Relaxed crystal structures

BiMn2O6 (P-31m), relaxed in r2SCAN:
{"group": "P-31m", "cell": {"a": 4.941, "c": 9.442}, "sites": [["Bi", "1a", 0, 0, 0], ["Bi", "1b", 0, 0, 0.5], ["Mn", "4h", "1/3", "2/3", 0.2427], ["O", "6k", 0.3569, 0, 0.131], ["O", "6k", 0.3811, 0, 0.6489]]}

BiMn2O6 (P-31m), relaxed in HSE06:
{"group": "P-31m", "cell": {"a": 4.925, "c": 9.412}, "sites": [["Bi", "1a", 0, 0, 0], ["Bi", "1b", 0, 0, 0.5], ["Mn", "4h", "1/3", "2/3", 0.2597], ["O", "6k", 0.3495, 0, 0.3712], ["O", "6k", 0.381, 0, 0.8477]]}
